Relaxed surfaces of NbAgSe3 (Pnma)

Miller indices refer to the conventional cell with roughly a = 10.3 Å, b = 3.7 Å, c = 13.2 Å. A slab's termination, or an adsorbate's site, needn't be the most stable one. Unless it was free, the lattice is the bulk crystal's, which may come from another functional.

A (001) slab (4 Ag, 4 Nb and 12 Se atoms), relaxed in r2SCAN+rVV10:
20
Lattice="3.5489 0 0 0 10.2679 0 0 0 26.3146" pbc="T T F"
Se 2.662 7.517 7.37
Se 2.662 0.66 7.633
Nb 0.887 9.156 8.296
Se 0.887 3.738 8.811
Ag 2.662 5.7 9.163
Ag 2.662 0.562 10.225
Se 0.887 8.886 10.658
Nb 0.887 4.042 11.169
Se 2.662 5.855 11.755
Se 2.662 2.372 12.029
Se 0.887 7.896 14.286
Se 0.887 4.413 14.559
Nb 2.662 6.226 15.146
Se 2.662 1.382 15.657
Ag 0.887 9.706 16.089
Ag 0.887 4.568 17.152
Se 2.662 6.53 17.503
Nb 2.662 1.112 18.018
Se 0.887 9.607 18.681
Se 0.887 2.751 18.945
